Relaxed structures from a DFT study of interstitial H in amorphous In-Ga-Zn oxide (In:Ga:Zn = 1:3:6)

They can include metastable forms and reference structures, such as a clean host or a free molecule. Learned potentials proposed many of the starting structures, and made any amorphous part.

A periodic cell (Ga21HIn7O84Zn42, charge +1), relaxed in HSE06:
155
Lattice="12.533 0 0 0 12.533 0 0 0 12.533" pbc="T T T"
Zn 10.932 2.584 0.05
Zn 12.229 8.645 0.057
Ga 5.647 9.826 0.135
Ga 12.384 5.512 0.215
Zn 7.881 12.514 0.296
O 1.64 5.139 0.365
Zn 9.866 10.231 0.393
In 8.274 4.644 0.531
Zn 2.678 11.083 0.558
O 6.23 4.973 0.743
O 3.76 7.481 0.854
O 8.201 9.432 0.919
O 11.725 10.409 0.878
O 11.467 4.167 1.065
O 11.174 1.019 1.193
O 12.051 7.064 1.235
Zn 4.72 0.949 1.495
Zn 2.699 6.054 1.612
O 1.909 9.658 1.622
O 6.669 0.239 1.742
O 8.392 2.833 1.665
O 3.066 12.522 1.821
O 5.115 10.044 1.865
H 9.232 2.882 2.134
O 8.84 5.769 2.203
Zn 5.482 4.256 2.344
Zn 10.426 6.774 2.251
Zn 0.284 10.376 2.476
In 3.491 8.819 2.612
O 5.123 2.41 2.729
Zn 8.087 8.854 2.719
Zn 7.131 1.792 2.791
Zn 12.04 4.058 2.95
Ga 11.381 0.823 2.975
O 4 5.303 2.974
Zn 5.995 11.382 2.953
Zn 0.313 7.372 3.106
O 9.959 8.459 3.097
O 0.296 12.226 3.158
O 2.111 6.95 3.313
Ga 2.124 12.414 3.385
O 9.753 0.227 3.634
O 11.602 5.907 3.664
O 11.195 2.483 3.802
O 1.253 4.026 3.85
O 7.514 10.439 3.844
Ga 8.12 5.878 3.91
O 7.276 7.54 3.933
O 6.578 4.881 3.977
O 0.03 9.143 3.966
Zn 5.338 6.462 4.107
Ga 2.522 5.277 4.157
O 5.085 0.134 4.287
O 2.48 1.418 4.321
Ga 4.256 1.825 4.284
O 4.541 8.27 4.26
O 2.578 10.894 4.363
Ga 8.971 11.394 4.491
O 7.556 1.989 4.632
Ga 10.825 8.898 4.602
Zn 9.493 2.013 4.704
Zn 1.073 2.587 5.11
In 6.424 8.978 5.31
Zn 6.536 3.446 5.385
O 9.271 5.406 5.359
Ga 11.118 5.869 5.422
Zn 1.305 9.818 5.363
O 10.119 10.332 5.473
Zn 6.482 0.139 5.623
O 4.656 3.015 5.607
Zn 3.882 11.489 5.64
O 3.214 5.504 5.818
O 11.148 7.639 5.91
Zn 3.603 7.466 5.992
O 5.573 10.732 6.104
O 8.328 12.12 6.059
O 5.587 7.18 6.243
O 0.001 1.293 6.284
O 11.834 4.653 6.517
O 2.204 8.556 6.519
O 9.487 2.659 6.648
O 1.923 3.257 6.936
Ga 3.678 3.912 6.93
O 7.116 4.514 6.924
O 7.794 9.328 6.892
O 0.225 10.505 6.939
O 3.441 0.231 7.033
Ga 8.947 4.426 6.97
Zn 11.425 2.742 7.074
O 6.392 1.085 7.339
Zn 11.646 8.788 7.338
Ga 9.233 10.698 7.263
Ga 12.185 12.243 7.277
Zn 1.94 1.354 7.426
Ga 6.086 5.948 7.436
In 8.452 0.952 7.678
Zn 6.433 10.603 7.836
O 10.426 12.212 7.82
Zn 0.741 4.601 7.874
Ga 4.737 0.971 8.08
O 4.577 5.148 8.133
Zn 1.642 9.232 8.152
O 10.04 9.317 8.302
Zn 8.352 8.28 8.398
O 4.124 2.632 8.482
O 7.997 11.504 8.625
O 0.734 0.445 8.69
O 9.401 5.059 8.674
O 7.037 6.74 8.849
O 11.979 3.383 8.853
O 12.521 8.317 9.01
O 5.233 9.683 8.976
O 1.584 5.808 9.129
O 9.188 1.649 9.417
Zn 3.439 6.032 9.481
O 2.35 10.331 9.469
Zn 5.113 3.729 9.677
O 4.739 12.419 9.659
Ga 7.962 5.409 9.784
Zn 10.388 0.162 9.931
Zn 0.289 2.025 9.899
Ga 4.056 10.654 9.907
O 7.022 3.846 10.004
Zn 10.769 4.369 9.992
Zn 5.939 8.248 9.999
Zn 11.04 9.433 9.991
Zn 1.013 11.537 9.992
Ga 0.477 6.911 10.105
O 7.859 8.993 10.136
O 11.672 11.206 10.416
O 4.202 7.421 10.512
Zn 8.017 10.91 10.463
Ga 8.184 2.521 10.623
O 1.757 2.544 10.968
O 4.167 4.782 11.023
O 11.848 5.713 10.972
O 11.479 1.372 11.123
Ga 5.64 0.355 11.201
O 7.15 1.329 11.494
O 9.434 3.562 11.547
Zn 2.458 4.132 11.531
O 8.296 6.064 11.468
O 1.116 7.928 11.497
O 10.418 8.671 11.665
O 6.438 11.257 11.739
Zn 2.554 1.121 11.817
Zn 2.933 8.377 11.755
O 3.945 10.159 11.765
O 9.288 11.748 11.78
In 8.399 8.06 11.897
O 1.472 12.084 11.88
O 6.225 8.148 12.102
O 4.388 1.194 12.173
In 5.101 6.33 12.211
In 11.932 12.228 12.334

A periodic cell (Ga21HIn7O84Zn42, charge +1), relaxed in r2SCAN:
155
Lattice="12.533 0 0 0 12.533 0 0 0 12.533" pbc="T T T"
Zn 10.864 2.573 0.063
Ga 5.596 9.893 0.14
Ga 12.42 5.505 0.215
Zn 12.291 8.702 0.158
O 1.688 5.206 0.318
Zn 8.119 0.699 0.411
Zn 2.549 11.002 0.503
In 8.278 4.487 0.566
O 6.241 4.989 0.813
O 3.778 7.532 0.912
O 11.534 10.333 0.899
O 11.491 4.16 1.05
O 8.264 9.435 1.075
O 11.384 1.072 1.159
O 12.015 7.053 1.234
O 8.339 2.514 1.259
Zn 9.603 10.782 1.27
Zn 4.757 0.904 1.474
Zn 2.701 6.095 1.626
O 1.796 9.611 1.608
O 2.937 0.059 1.677
O 6.661 0.272 1.727
O 5.036 10.116 1.865
O 8.836 5.615 2.267
Zn 10.406 6.647 2.258
Zn 5.45 4.219 2.358
Zn 0.173 10.374 2.453
Zn 7.176 1.915 2.705
O 5.088 2.383 2.733
In 3.434 8.902 2.682
Zn 8.019 8.716 2.798
Ga 11.296 0.681 2.905
Zn 12.051 3.943 2.914
Zn 6.05 11.397 2.903
O 9.825 11.986 2.944
O 3.965 5.281 2.97
Zn 0.283 7.333 3.092
O 9.901 8.307 3.163
O 0.256 12.158 3.257
Ga 2.093 12.395 3.314
O 2.083 6.939 3.35
O 11.624 5.804 3.648
O 11.146 2.316 3.785
O 1.238 3.956 3.868
O 12.531 9.111 3.94
O 7.43 10.35 3.89
O 6.51 4.867 4.014
Ga 8.094 5.807 3.951
O 7.234 7.465 4.022
Zn 5.303 6.46 4.062
Ga 2.493 5.245 4.166
O 2.637 10.826 4.24
O 5.09 0.084 4.289
O 2.498 1.347 4.314
Ga 4.276 1.784 4.301
O 4.534 8.253 4.289
Ga 8.964 11.292 4.394
O 7.67 2.18 4.519
Ga 10.809 8.839 4.613
Zn 9.502 2.483 4.652
Zn 1.13 2.531 5.142
Zn 1.313 9.792 5.277
Zn 6.528 3.449 5.434
O 9.303 5.325 5.355
Ga 11.156 5.811 5.412
In 6.381 8.974 5.396
O 10.106 10.295 5.465
O 4.665 2.98 5.632
Zn 3.844 11.483 5.62
Zn 6.452 12.474 5.64
O 3.22 5.477 5.825
O 11.183 7.581 5.909
O 8.375 12.189 5.89
Zn 3.603 7.43 6.025
O 5.523 10.732 6.226
O 0.037 1.324 6.293
O 5.553 7.245 6.381
O 11.88 4.631 6.547
O 2.182 8.538 6.466
O 9.526 2.744 6.648
O 0.278 10.506 6.875
O 3.428 0.238 7.014
O 1.958 3.252 6.97
Ga 3.711 3.913 6.955
Ga 8.954 4.484 7.049
O 7.121 4.564 6.958
O 7.793 9.385 6.954
Zn 11.456 2.74 7.137
O 6.394 1.081 7.241
Ga 9.276 10.696 7.246
Ga 12.257 12.243 7.211
Zn 11.729 8.746 7.298
Zn 1.964 1.374 7.515
Ga 6.107 5.996 7.533
In 8.459 0.985 7.556
O 10.469 12.239 7.688
Zn 0.789 4.609 7.89
Zn 6.473 10.64 7.967
Ga 4.76 0.953 8.057
Zn 1.715 9.299 8.087
O 4.598 5.144 8.179
O 10.101 9.29 8.24
O 4.158 2.617 8.508
Zn 8.373 8.359 8.49
O 8.093 11.558 8.65
O 0.706 0.454 8.719
O 9.443 5.143 8.726
O 12.069 3.378 8.909
O 7.077 6.816 8.946
O 0.069 8.329 8.978
O 5.244 9.643 9.008
O 9.253 1.762 9.248
O 1.631 5.792 9.163
O 2.349 10.39 9.431
Zn 10.522 0.291 9.648
Zn 3.48 6.007 9.558
O 4.793 12.392 9.608
Zn 5.158 3.712 9.703
Ga 8.034 5.498 9.9
Zn 11.096 9.403 9.912
Ga 4.063 10.662 9.906
Zn 0.353 2.036 10.029
O 7.056 3.936 10.022
Zn 10.813 4.349 10.006
Zn 0.982 11.542 10.027
Ga 0.558 6.944 10.104
Zn 6.006 8.299 10.094
O 8.003 9.143 10.24
O 11.562 11.191 10.304
Ga 8.233 2.567 10.497
O 4.244 7.409 10.574
Zn 8.138 11.105 10.648
O 11.817 5.819 10.976
O 11.383 1.361 11.052
O 4.205 4.749 11.067
Ga 5.645 0.33 11.204
O 7.199 1.283 11.244
O 1.668 2.466 11.306
H 10.802 7.295 11.255
O 9.5 3.6 11.432
O 1.119 7.986 11.517
O 10.579 8.236 11.451
Zn 2.56 4.024 11.619
O 8.347 6.123 11.602
O 6.403 11.225 11.676
Zn 2.951 8.354 11.791
O 3.887 10.164 11.762
O 1.287 12.003 11.913
In 8.434 8.17 12.014
O 6.252 8.211 12.148
O 9.305 11.883 12.139
Zn 2.437 1.02 12.217
O 4.364 1.167 12.155
In 11.651 12.138 12.245
In 5.137 6.348 12.276

A periodic cell (Ga21HIn7O84Zn42, charge +1), relaxed in HSE06:
155
Lattice="12.533 0 0 0 12.533 0 0 0 12.533" pbc="T T T"
Zn 10.846 2.57 0.076
Ga 5.577 9.892 0.123
Ga 12.415 5.505 0.219
Zn 12.257 8.682 0.152
O 1.68 5.216 0.319
Zn 8.103 0.697 0.401
Zn 2.551 11.017 0.514
In 8.253 4.492 0.561
O 6.227 4.999 0.794
O 3.78 7.524 0.903
O 11.553 10.337 0.893
O 11.51 4.15 1.051
O 8.318 9.387 1.073
O 11.35 1.051 1.155
O 8.321 2.529 1.238
O 12.008 7.044 1.241
Zn 9.617 10.776 1.252
Zn 4.758 0.92 1.476
Zn 2.695 6.099 1.631
O 1.832 9.623 1.633
O 2.942 0.069 1.687
O 6.658 0.271 1.728
O 5.047 10.108 1.855
O 8.825 5.606 2.26
Zn 10.409 6.621 2.277
Zn 5.441 4.233 2.351
Zn 0.192 10.373 2.453
Zn 7.18 1.916 2.698
O 5.094 2.393 2.733
In 3.463 8.889 2.662
Zn 8.036 8.714 2.809
Ga 11.292 0.665 2.9
Zn 12.055 3.924 2.923
Zn 6.059 11.39 2.898
O 3.961 5.285 2.968
O 9.835 11.961 2.955
Zn 0.277 7.328 3.106
O 9.897 8.261 3.204
O 0.267 12.167 3.234
Ga 2.099 12.404 3.321
O 2.073 6.923 3.35
O 11.628 5.79 3.66
O 11.135 2.295 3.776
O 1.246 3.95 3.871
Ga 8.094 5.814 3.946
O 12.524 9.112 3.94
O 7.437 10.345 3.891
O 6.515 4.874 4
O 7.227 7.464 4.026
Zn 5.301 6.457 4.072
Ga 2.494 5.24 4.163
O 5.106 0.092 4.288
O 2.516 1.355 4.311
Ga 4.292 1.786 4.299
O 4.53 8.254 4.277
O 2.625 10.856 4.266
Ga 8.969 11.281 4.402
O 7.675 2.186 4.508
Ga 10.813 8.832 4.624
Zn 9.506 2.469 4.673
Zn 1.155 2.53 5.152
Zn 1.311 9.799 5.28
Zn 6.534 3.461 5.415
O 9.299 5.334 5.358
Ga 11.152 5.809 5.419
In 6.383 8.966 5.394
O 10.1 10.281 5.472
O 4.676 2.978 5.632
Zn 3.856 11.496 5.624
Zn 6.461 12.469 5.644
O 3.228 5.473 5.813
O 11.203 7.576 5.912
O 8.388 12.193 5.887
Zn 3.588 7.431 6.014
O 5.533 10.722 6.209
O 0.044 1.326 6.305
O 5.547 7.247 6.37
O 2.188 8.556 6.472
O 11.878 4.636 6.552
O 9.521 2.745 6.661
O 7.12 4.579 6.943
O 7.793 9.379 6.947
O 0.269 10.514 6.879
O 3.438 0.246 7.023
O 1.97 3.254 6.981
Ga 3.722 3.909 6.951
Ga 8.946 4.485 7.046
Zn 11.458 2.749 7.144
Ga 9.278 10.691 7.25
Ga 12.255 12.248 7.22
O 6.406 1.049 7.259
Zn 11.723 8.743 7.306
Zn 1.966 1.37 7.522
Ga 6.102 6.002 7.523
In 8.463 0.967 7.563
O 10.47 12.237 7.691
Zn 0.791 4.608 7.896
Zn 6.476 10.631 7.952
Ga 4.768 0.958 8.061
Zn 1.7 9.312 8.091
O 4.596 5.152 8.168
O 10.098 9.289 8.242
O 4.182 2.623 8.498
Zn 8.369 8.361 8.487
O 8.102 11.543 8.644
O 0.7 0.46 8.723
O 9.429 5.146 8.72
O 12.066 3.388 8.918
O 7.07 6.811 8.938
O 0.068 8.33 8.982
O 5.249 9.662 9.02
O 1.626 5.808 9.167
O 9.236 1.745 9.252
O 2.353 10.412 9.421
Zn 3.48 6.006 9.551
O 4.786 12.403 9.615
Zn 10.526 0.292 9.654
Zn 5.154 3.724 9.708
Ga 8.022 5.495 9.892
Zn 11.097 9.408 9.909
Ga 4.061 10.675 9.903
Zn 0.345 2.046 10.042
O 7.057 3.932 10.009
Zn 10.803 4.366 10.002
Zn 0.986 11.555 10.037
Ga 0.555 6.95 10.111
Zn 5.997 8.299 10.086
O 8 9.131 10.242
O 11.567 11.191 10.318
Ga 8.23 2.568 10.495
O 4.242 7.408 10.574
Zn 8.122 11.092 10.651
O 11.817 5.827 10.982
O 11.382 1.359 11.061
O 4.2 4.76 11.066
Ga 5.641 0.334 11.204
O 7.188 1.29 11.238
H 10.803 7.291 11.241
O 1.692 2.471 11.284
O 9.487 3.605 11.431
O 10.57 8.225 11.437
O 1.111 7.996 11.516
Zn 2.553 4.039 11.628
O 8.33 6.12 11.592
O 6.389 11.227 11.677
Zn 2.946 8.354 11.787
O 3.877 10.168 11.756
O 1.288 12.015 11.922
In 8.423 8.157 12.002
O 6.245 8.216 12.144
O 9.296 11.877 12.136
Zn 2.437 1.033 12.219
O 4.365 1.164 12.158
In 11.657 12.14 12.245
In 5.132 6.358 12.265

A periodic cell (Ga21HIn7O84Zn42, charge +1), relaxed in r2SCAN:
155
Lattice="12.533 0 0 0 12.533 0 0 0 12.533" pbc="T T T"
Zn 10.936 2.6 0.067
Zn 12.254 8.664 0.065
Ga 12.399 5.53 0.212
Ga 5.652 9.841 0.155
O 1.659 5.161 0.358
Zn 9.88 10.215 0.447
Zn 7.887 12.381 0.361
In 8.283 4.672 0.538
H 7.518 2.285 0.59
Zn 2.662 11.084 0.551
O 6.234 5.079 0.8
O 3.744 7.528 0.868
O 8.177 9.481 0.932
O 11.732 10.419 0.883
O 11.469 4.191 1.066
O 11.254 1.062 1.212
O 12.056 7.08 1.238
O 7.965 2.74 1.333
Zn 4.721 0.931 1.525
Zn 2.713 6.07 1.615
O 1.88 9.655 1.6
O 6.674 0.213 1.774
O 3.063 12.51 1.826
O 5.111 10.054 1.885
O 8.885 5.697 2.247
Zn 10.43 6.769 2.249
Zn 5.498 4.224 2.333
Zn 0.276 10.366 2.484
In 3.462 8.854 2.653
Zn 8.084 8.86 2.721
Zn 7.143 1.773 2.843
O 5.101 2.394 2.758
Zn 12.061 4.071 2.926
Ga 11.426 0.83 2.993
O 4.009 5.298 2.96
Zn 5.974 11.376 2.99
Zn 0.326 7.367 3.1
O 9.971 8.48 3.061
O 0.301 12.189 3.214
O 2.13 6.974 3.329
Ga 2.134 12.387 3.398
O 9.764 0.274 3.615
O 11.613 5.909 3.663
O 1.274 4.03 3.827
O 11.363 2.472 3.893
Ga 8.121 5.855 3.931
O 7.302 7.535 3.924
O 7.519 10.446 3.854
O 6.562 4.883 3.992
O 0.039 9.133 3.972
Zn 5.338 6.465 4.057
Ga 2.538 5.279 4.16
O 5.076 0.122 4.317
Ga 4.233 1.819 4.314
O 4.564 8.265 4.271
O 2.617 10.827 4.332
O 2.457 1.384 4.363
Ga 8.982 11.431 4.469
O 7.651 2.094 4.61
Ga 10.821 8.904 4.591
Zn 9.569 2.104 4.659
Zn 0.982 2.572 5.051
In 6.441 8.967 5.315
Zn 6.536 3.445 5.403
O 9.283 5.399 5.37
Ga 11.132 5.869 5.425
Zn 1.314 9.79 5.362
O 10.128 10.354 5.456
O 4.661 3.008 5.63
Zn 6.435 0.03 5.677
Zn 3.852 11.454 5.669
O 3.227 5.509 5.827
O 11.131 7.647 5.91
Zn 3.639 7.46 6.012
O 8.308 12.12 6.043
O 5.553 10.709 6.143
O 0.012 1.28 6.296
O 5.607 7.189 6.269
O 11.845 4.65 6.522
O 2.226 8.546 6.524
O 9.519 2.667 6.647
O 1.913 3.26 6.918
Ga 3.668 3.919 6.937
O 7.808 9.331 6.902
O 0.248 10.492 6.935
Ga 8.965 4.428 6.983
O 7.126 4.497 6.952
O 3.432 0.208 7.051
Zn 11.447 2.734 7.087
O 6.378 1.102 7.315
Zn 11.663 8.787 7.334
Ga 9.24 10.699 7.252
Ga 12.2 12.229 7.274
Zn 1.929 1.361 7.392
Ga 6.099 5.943 7.45
In 8.454 0.978 7.634
O 10.431 12.212 7.801
Zn 0.753 4.6 7.873
Zn 6.445 10.586 7.872
Ga 4.731 0.975 8.088
O 4.585 5.147 8.148
Zn 1.671 9.222 8.158
O 10.054 9.319 8.302
Zn 8.37 8.27 8.405
O 4.107 2.633 8.501
O 8 11.52 8.621
O 0.744 0.441 8.695
O 9.422 5.059 8.688
O 11.994 3.38 8.861
O 7.048 6.747 8.868
O -0.001 8.326 9.009
O 5.219 9.673 8.976
O 1.595 5.802 9.127
O 9.188 1.635 9.402
Zn 3.445 6.043 9.488
O 2.356 10.316 9.492
Zn 5.123 3.728 9.677
O 4.767 12.431 9.676
Ga 7.979 5.409 9.796
Zn 10.421 0.174 9.88
Zn 0.305 2.018 9.903
Ga 4.065 10.667 9.92
O 7.03 3.842 10.028
Zn 10.784 4.351 10.015
Zn 5.944 8.251 10.006
Zn 11.044 9.429 9.998
Zn 1.02 11.533 9.989
Ga 0.486 6.912 10.1
O 7.865 9.02 10.127
O 11.67 11.211 10.395
O 4.191 7.443 10.516
Zn 8.074 10.931 10.457
Ga 8.217 2.519 10.621
O 1.752 2.543 10.996
O 4.178 4.782 11.023
O 11.853 5.72 10.969
O 11.46 1.386 11.112
Ga 5.673 0.373 11.223
O 9.472 3.572 11.533
Zn 2.467 4.136 11.525
O 8.319 6.08 11.473
O 1.119 7.932 11.5
O 7.191 1.353 11.576
O 10.428 8.682 11.682
O 6.466 11.266 11.745
Zn 2.578 1.117 11.82
Zn 2.925 8.408 11.766
O 3.954 10.181 11.778
O 9.315 11.738 11.816
In 8.397 8.085 11.901
O 1.474 12.09 11.87
O 6.229 8.171 12.099
O 4.411 1.207 12.197
In 5.08 6.356 12.225
In 11.914 12.239 12.323

A periodic cell (Ga21HIn7O84Zn42, charge +1), relaxed in HSE06:
155
Lattice="12.533 0 0 0 12.533 0 0 0 12.533" pbc="T T T"
Zn 10.918 2.59 0.083
Zn 12.231 8.642 0.065
Ga 5.632 9.841 0.14
Ga 12.402 5.519 0.214
Zn 7.874 12.391 0.339
O 1.66 5.162 0.352
Zn 9.888 10.22 0.392
In 8.257 4.682 0.531
H 7.493 2.299 0.576
Zn 2.672 11.09 0.571
O 6.219 5.092 0.78
O 3.744 7.516 0.854
O 8.211 9.449 0.924
O 11.737 10.414 0.878
O 11.496 4.173 1.068
O 11.209 1.03 1.211
O 12.057 7.063 1.243
O 7.931 2.758 1.316
Zn 4.722 0.942 1.531
Zn 2.711 6.064 1.613
O 1.907 9.662 1.628
O 6.674 0.21 1.772
O 3.068 12.519 1.839
O 5.111 10.049 1.873
O 8.88 5.685 2.238
Zn 5.495 4.236 2.326
Zn 10.439 6.739 2.263
Zn 0.283 10.365 2.483
In 3.486 8.826 2.626
Zn 8.104 8.858 2.723
Zn 7.137 1.779 2.832
O 5.101 2.404 2.759
Zn 12.068 4.054 2.937
Ga 11.417 0.822 2.989
O 4.009 5.302 2.959
Zn 5.987 11.367 2.982
Zn 0.325 7.365 3.112
O 9.97 8.435 3.092
O 0.31 12.203 3.178
O 2.127 6.96 3.321
Ga 2.134 12.399 3.405
O 9.776 0.253 3.635
O 11.623 5.897 3.676
O 1.284 4.027 3.832
O 11.354 2.457 3.884
Ga 8.124 5.859 3.924
O 7.299 7.532 3.924
O 7.529 10.44 3.851
O 6.571 4.885 3.979
O 0.031 9.134 3.974
Zn 5.342 6.461 4.068
Ga 2.543 5.275 4.155
O 5.093 0.132 4.314
Ga 4.245 1.821 4.313
O 4.562 8.264 4.256
O 2.472 1.396 4.359
O 2.594 10.87 4.369
Ga 8.985 11.418 4.483
O 7.651 2.09 4.599
Ga 10.823 8.892 4.602
Zn 9.568 2.081 4.671
Zn 1.009 2.574 5.067
In 6.443 8.959 5.308
Zn 6.544 3.45 5.388
O 9.282 5.4 5.369
Ga 11.13 5.864 5.431
Zn 1.307 9.801 5.367
O 10.122 10.336 5.462
O 4.67 3.009 5.628
Zn 6.448 0.041 5.678
Zn 3.865 11.472 5.672
O 3.235 5.507 5.815
O 11.145 7.638 5.914
Zn 3.624 7.465 5.995
O 8.32 12.12 6.049
O 5.564 10.703 6.117
O 0.017 1.281 6.313
O 5.603 7.191 6.257
O 11.839 4.651 6.532
O 2.231 8.563 6.528
O 9.513 2.662 6.659
O 1.926 3.262 6.929
Ga 3.678 3.917 6.931
O 7.128 4.512 6.936
O 7.806 9.323 6.891
O 0.235 10.499 6.946
Ga 8.961 4.424 6.979
O 3.447 0.222 7.06
Zn 11.443 2.737 7.098
O 6.394 1.082 7.333
Zn 11.655 8.784 7.339
Ga 9.241 10.695 7.257
Ga 12.194 12.234 7.294
Zn 1.932 1.356 7.405
Ga 6.098 5.948 7.438
In 8.462 0.961 7.65
Zn 6.445 10.578 7.846
O 10.429 12.207 7.816
Zn 0.755 4.595 7.881
Ga 4.744 0.985 8.092
O 4.585 5.156 8.134
Zn 1.658 9.241 8.158
O 10.049 9.317 8.302
Zn 8.368 8.271 8.397
O 4.133 2.644 8.492
O 8.001 11.505 8.611
O 0.74 0.445 8.705
O 9.412 5.06 8.683
O 11.992 3.383 8.872
O 7.044 6.741 8.856
O 0.001 8.323 9.008
O 5.232 9.701 8.991
O 1.591 5.813 9.131
O 9.169 1.618 9.418
Zn 3.446 6.043 9.478
O 2.363 10.344 9.476
Zn 5.125 3.747 9.676
O 4.764 12.448 9.685
Ga 7.973 5.412 9.791
Zn 10.401 0.161 9.928
Zn 0.296 2.021 9.92
Ga 4.064 10.685 9.918
O 7.035 3.846 10.022
Zn 10.781 4.372 10.01
Zn 5.938 8.255 9.997
Zn 11.054 9.434 9.991
Zn 1.022 11.544 10.004
Ga 0.486 6.917 10.104
O 7.862 9.001 10.125
Zn 8.029 10.913 10.445
O 11.679 11.209 10.424
O 4.193 7.443 10.509
Ga 8.213 2.526 10.624
O 1.766 2.546 10.985
O 4.176 4.798 11.019
O 11.858 5.725 10.975
O 11.467 1.376 11.134
Ga 5.662 0.384 11.23
O 9.458 3.578 11.541
Zn 2.472 4.138 11.525
O 8.311 6.082 11.468
O 1.113 7.944 11.494
O 7.177 1.366 11.575
O 10.422 8.669 11.663
O 6.444 11.271 11.744
Zn 2.574 1.131 11.837
Zn 2.924 8.405 11.753
O 3.944 10.185 11.771
O 9.288 11.729 11.781
In 8.394 8.081 11.893
O 1.482 12.098 11.889
O 6.223 8.178 12.093
O 4.407 1.212 12.206
In 5.079 6.368 12.211
In 11.942 12.239 12.341

A periodic cell (Ga21HIn7O84Zn42, charge +1), relaxed in r2SCAN:
155
Lattice="12.533 0 0 0 12.533 0 0 0 12.533" pbc="T T T"
Zn 12.193 8.693 0.065
Zn 10.726 2.527 0.157
Ga 12.198 5.532 0.193
Ga 5.747 9.804 0.184
Zn 8.139 0.611 0.336
O 1.443 5.067 0.263
Zn 9.813 10.379 0.362
Zn 2.75 11.098 0.524
In 8.371 4.473 0.568
O 6.275 4.812 0.662
O 3.739 7.498 0.814
O 8.177 9.496 0.897
O 11.706 10.468 0.878
O 11.25 4.224 1.074
O 11.332 1.039 1.221
O 8.48 2.452 1.197
O 11.926 7.093 1.21
Zn 4.782 1.048 1.435
Zn 2.585 6.061 1.364
O 1.919 9.746 1.623
O 6.658 0.313 1.65
O 3.151 0.038 1.761
O 5.144 10.05 1.89
Zn 5.479 4.252 2.297
O 8.784 5.681 2.257
Zn 10.319 6.768 2.27
Zn 0.273 10.382 2.469
In 3.486 8.801 2.573
Zn 7.291 1.894 2.661
O 3.922 5.291 2.72
Zn 8.1 8.924 2.706
O 5.135 2.432 2.751
Zn 11.964 4.107 2.884
Zn 6.024 11.474 2.889
Ga 11.445 0.798 2.993
O 9.987 8.523 3.042
O 2.043 6.984 3.1
Zn 0.232 7.409 3.054
O 0.362 12.209 3.2
Ga 2.207 12.396 3.339
O 9.796 0.287 3.645
O 11.564 5.928 3.662
O 1.2 4.035 3.759
O 7.506 10.507 3.835
O 11.418 2.455 3.893
Ga 2.453 5.315 3.898
O 6.464 4.96 3.99
Ga 8.057 5.901 3.952
O 7.368 7.617 3.954
O 0.029 9.162 3.967
Zn 5.147 6.388 4.128
O 4.542 8.238 4.239
O 5.092 0.144 4.322
O 2.473 1.417 4.311
Ga 4.266 1.836 4.286
O 2.628 10.9 4.381
O 7.673 2.199 4.48
Ga 8.969 11.456 4.48
Zn 9.571 2.121 4.641
Ga 10.806 8.926 4.592
Zn 0.844 2.471 4.83
In 6.445 8.981 5.303
Zn 1.311 9.833 5.342
Zn 6.541 3.456 5.356
O 9.266 5.403 5.37
Ga 11.119 5.878 5.439
O 3.332 5.642 5.471
O 10.112 10.373 5.462
O 4.662 3.02 5.635
Zn 6.408 0.022 5.718
Zn 3.871 11.54 5.691
O 11.12 7.661 5.9
Zn 3.674 7.597 6.026
O 8.286 12.157 6.041
O 5.536 10.707 6.177
O 0.05 1.328 6.297
O 5.595 7.249 6.324
O 11.911 4.705 6.547
O 2.146 8.505 6.495
O 9.52 2.685 6.618
Ga 3.617 4.184 6.625
O 7.087 4.518 6.907
O 7.819 9.34 6.912
O 0.25 10.496 6.936
Ga 8.914 4.434 6.977
O 3.487 0.358 7.062
Zn 11.442 2.799 7.065
O 2.05 3.364 7.067
Zn 1.908 1.423 7.269
Zn 11.678 8.763 7.336
Ga 9.252 10.692 7.27
Ga 12.198 12.235 7.276
O 6.375 1.129 7.358
Ga 6.065 5.937 7.473
In 8.474 0.962 7.65
O 10.436 12.199 7.797
Zn 6.453 10.544 7.904
Zn 0.78 4.586 7.979
O 4.467 5.159 7.956
Zn 1.672 9.211 8.142
Ga 4.777 0.96 8.204
O 10.075 9.306 8.308
Zn 8.36 8.286 8.435
O 0.788 0.435 8.639
O 8.005 11.51 8.641
O 9.354 5.034 8.69
O 11.995 3.375 8.859
O 7.024 6.731 8.894
O 0.041 8.259 8.993
O 5.215 9.573 8.951
O 4.34 2.483 9.171
O 9.299 1.676 9.347
O 1.652 5.609 9.441
H 3.407 2.465 9.512
Zn 3.625 5.827 9.528
O 2.357 10.242 9.518
O 4.717 12.311 9.71
Zn 0.302 1.977 9.865
Ga 7.948 5.412 9.858
Ga 4.084 10.551 9.937
Zn 1.078 11.551 9.944
Zn 10.405 0.175 9.992
Zn 10.759 4.348 9.979
Zn 5.967 8.203 10.041
Zn 11.081 9.455 9.977
O 6.993 3.859 10.115
Ga 0.504 6.903 10.161
O 7.875 9.022 10.166
O 11.735 11.227 10.406
O 2.018 2.54 10.546
Ga 8.256 2.559 10.509
O 4.237 7.332 10.52
Zn 8.043 10.967 10.524
Zn 5.251 3.237 10.817
O 11.75 5.775 10.938
Ga 5.68 0.262 11.224
O 11.54 1.407 11.153
Zn 2.155 4.294 11.221
O 4.092 4.715 11.222
O 7.124 1.359 11.266
O 9.533 3.564 11.42
O 8.358 6.034 11.543
O 1.11 7.946 11.552
Zn 2.669 1.2 11.691
Zn 2.955 8.36 11.69
O 10.416 8.784 11.663
O 6.442 11.201 11.708
O 3.985 10.106 11.792
O 9.294 11.94 11.786
O 1.605 12.17 11.818
In 8.443 8.047 11.925
O 4.53 1.475 12.052
O 6.262 8.101 12.14
In 5.132 6.294 12.281
In 12.054 12.261 12.329
